Relaxed point defects in Nb2MnFeSi2 (Pmc21)

Each is one defect in a periodic cell, named by the atoms that it adds and removes. Nearby atoms may have rearranged, and its site needn't be the most stable one. Unless it was free, the lattice is the bulk crystal's, which may come from another functional.

One Nb vacancy (Fe8Mn8Nb15Si16, net moment 0.5 μB), relaxed in r2SCAN:
47
Lattice="-7.0444 0 6.3528 -7.0444 0 -6.3528 0 -7.5382 -6.3528" pbc="T T T"
Si -7.025 -6.646 -11.013
Mn -7.047 -6.127 -8.662
Si -8.799 -4.658 -8.048
Si -5.29 -4.675 -8.011
Nb -12.321 -6.924 -6.571
Nb -8.831 -6.915 -6.576
Mn -5.295 -6.931 -6.572
Nb -1.725 -6.941 -6.58
Nb -10.571 -4.388 -6.138
Nb -7.072 -4.366 -6.115
Nb -3.529 -4.402 -6.111
Mn -7.03 -1.432 -5.489
Si -8.929 -2.763 -4.914
Si -5.289 -2.898 -4.838
Si -7.046 -6.659 -4.708
Si -3.534 -6.713 -4.723
Si -10.568 -6.632 -4.65
Fe -8.788 -5.156 -4.061
Fe -5.281 -5.197 -4.079
Fe -1.775 -5.193 -4.069
Fe -12.332 -5.167 -4.031
Nb -8.806 -0.593 -3.385
Nb -5.272 -0.627 -3.37
Nb -10.569 -3.175 -2.956
Nb -7.09 -3.163 -2.965
Nb -3.525 -3.148 -2.917
Mn -10.566 -6.144 -2.284
Mn -7.047 -6.135 -2.325
Mn -3.527 -6.118 -2.343
Si -8.807 -4.673 -1.664
Si -5.296 -4.659 -1.693
Si -10.571 -0.915 -1.507
Si -7.053 -0.887 -1.477
Si -3.535 -0.944 -1.392
Fe -12.323 -2.377 -0.871
Fe -8.805 -2.373 -0.875
Fe -5.351 -2.387 -0.901
Fe -1.713 -2.386 -0.895
Nb -7.023 -4.378 0.24
Mn -10.577 -1.434 0.864
Mn -7.061 -1.436 0.861
Si -5.173 -2.79 1.442
Si -8.81 -2.896 1.509
Nb -8.823 -0.629 2.967
Nb -5.302 -0.611 2.965
Nb -7.003 -3.177 3.366
Si -7.024 -0.921 4.853

One Mn vacancy (Fe8Mn7Nb16Si16, net moment 2.5 μB), relaxed in r2SCAN:
47
Lattice="-7.0444 0 6.3528 -7.0444 0 -6.3528 0 -7.5382 -6.3528" pbc="T T T"
Si -7.044 -6.628 -11.014
Mn -7.044 -6.129 -8.654
Si -8.803 -4.659 -8.009
Si -5.286 -4.659 -8.009
Nb -12.335 -6.907 -6.576
Nb -8.82 -6.939 -6.574
Nb -5.269 -6.939 -6.574
Nb -1.754 -6.907 -6.576
Nb -10.595 -4.367 -6.113
Nb -7.044 -4.396 -6.105
Nb -3.494 -4.367 -6.113
Mn -7.044 -1.429 -5.489
Si -8.811 -2.892 -4.845
Si -5.278 -2.892 -4.845
Si -7.044 -6.706 -4.693
Si -10.591 -6.638 -4.668
Si -3.498 -6.638 -4.668
Fe -8.805 -5.188 -4.062
Fe -5.284 -5.188 -4.062
Fe -12.327 -5.141 -4.052
Fe -1.762 -5.141 -4.052
Nb -8.787 -0.628 -3.382
Nb -5.302 -0.628 -3.382
Nb -10.621 -3.164 -2.989
Nb -3.468 -3.164 -2.989
Nb -7.044 -3.142 -2.93
Mn -10.579 -6.118 -2.312
Mn -7.044 -6.105 -2.336
Mn -3.51 -6.118 -2.312
Si -8.819 -4.648 -1.699
Si -5.27 -4.648 -1.699
Si -10.589 -0.904 -1.496
Si -3.5 -0.904 -1.496
Si -7.044 -0.957 -1.393
Fe -12.335 -2.368 -0.871
Fe -8.875 -2.387 -0.905
Fe -5.214 -2.387 -0.905
Fe -1.754 -2.368 -0.871
Nb -7.044 -4.379 0.21
Mn -10.578 -1.424 0.864
Mn -3.511 -1.424 0.864
Si -8.678 -2.748 1.427
Si -5.411 -2.748 1.427
Nb -8.819 -0.589 2.976
Nb -5.27 -0.589 2.976
Nb -7.044 -3.16 3.393
Si -7.044 -0.9 4.85

One Fe vacancy (Fe7Mn8Nb16Si16, net moment 1.6 μB), relaxed in r2SCAN:
47
Lattice="-7.0444 0 6.3528 -7.0444 0 -6.3528 0 -7.5382 -6.3528" pbc="T T T"
Si -7.049 -6.637 -11.013
Mn -7.033 -6.102 -8.665
Si -8.809 -4.646 -8.025
Si -5.283 -4.586 -8.01
Nb -12.328 -6.91 -6.574
Nb -8.82 -6.917 -6.58
Nb -5.283 -6.91 -6.585
Nb -1.746 -6.917 -6.58
Nb -10.57 -4.381 -6.118
Nb -7.053 -4.37 -6.108
Nb -3.514 -4.37 -6.108
Mn -7.073 -1.419 -5.477
Si -5.283 -2.879 -4.878
Si -8.819 -2.881 -4.844
Si -10.563 -6.637 -4.661
Si -7.046 -6.63 -4.68
Si -3.521 -6.63 -4.68
Fe -12.328 -5.177 -4.051
Fe -8.805 -5.173 -4.047
Fe -5.283 -5.176 -4.046
Fe -1.762 -5.173 -4.047
Nb -8.83 -0.604 -3.368
Nb -5.283 -0.631 -3.411
Nb -10.563 -3.165 -2.96
Nb -7.04 -3.151 -2.943
Nb -3.527 -3.151 -2.943
Mn -10.578 -6.102 -2.313
Mn -7.053 -6.121 -2.318
Mn -3.513 -6.121 -2.318
Si -5.283 -4.653 -1.676
Si -8.802 -4.646 -1.672
Si -10.644 -0.964 -1.469
Si -7.048 -0.892 -1.494
Si -3.518 -0.892 -1.494
Fe -8.816 -2.356 -0.88
Fe -5.283 -2.357 -0.877
Fe -1.751 -2.356 -0.88
Nb -7.041 -4.381 0.235
Mn -10.538 -1.419 0.876
Mn -7.05 -1.416 0.853
Mn -3.516 -1.416 0.853
Si -8.792 -2.881 1.509
Si -5.283 -2.873 1.505
Nb -5.283 -0.612 2.947
Nb -8.781 -0.604 2.985
Nb -7.048 -3.165 3.392
Si -6.967 -0.964 4.884

One Si vacancy (Fe8Mn8Nb16Si15, net moment 0.1 μB), relaxed in r2SCAN:
47
Lattice="-7.0444 0 6.3528 -7.0444 0 -6.3528 0 -7.5382 -6.3528" pbc="T T T"
Si -7.034 -6.627 -11.025
Mn -7.047 -6.113 -8.667
Si -8.807 -4.635 -8.022
Si -5.283 -4.64 -8.027
Nb -12.328 -6.92 -6.574
Nb -8.802 -6.916 -6.576
Nb -5.283 -6.912 -6.576
Nb -1.764 -6.916 -6.576
Nb -10.6 -4.355 -6.125
Nb -7.054 -4.37 -6.12
Nb -3.513 -4.37 -6.12
Mn -7.059 -1.426 -5.493
Si -8.856 -2.86 -4.876
Si -5.283 -2.878 -4.869
Si -10.577 -6.627 -4.673
Si -7.049 -6.643 -4.669
Si -3.517 -6.643 -4.669
Fe -8.818 -5.165 -4.057
Fe -5.283 -5.177 -4.061
Fe -1.749 -5.165 -4.057
Fe -12.328 -5.101 -4.067
Nb -8.808 -0.622 -3.406
Nb -5.283 -0.619 -3.416
Nb -10.597 -3.168 -2.971
Nb -7.054 -3.158 -2.976
Nb -3.513 -3.158 -2.976
Mn -10.564 -6.113 -2.314
Mn -7.066 -6.111 -2.312
Mn -3.501 -6.111 -2.312
Si -5.283 -4.67 -1.693
Si -8.804 -4.635 -1.669
Si -10.557 -0.907 -1.489
Si -7.039 -0.908 -1.49
Si -3.528 -0.908 -1.49
Fe -5.283 -2.396 -0.952
Fe -12.328 -2.358 -0.888
Fe -8.796 -2.359 -0.886
Fe -1.771 -2.359 -0.886
Nb -7.011 -4.355 0.228
Mn -6.81 -1.523 0.908
Mn -3.756 -1.523 0.908
Mn -10.552 -1.426 0.859
Si -8.755 -2.86 1.477
Nb -8.803 -0.622 2.947
Nb -5.283 -0.57 3.004
Nb -7.014 -3.168 3.382
Si -7.054 -0.907 4.864
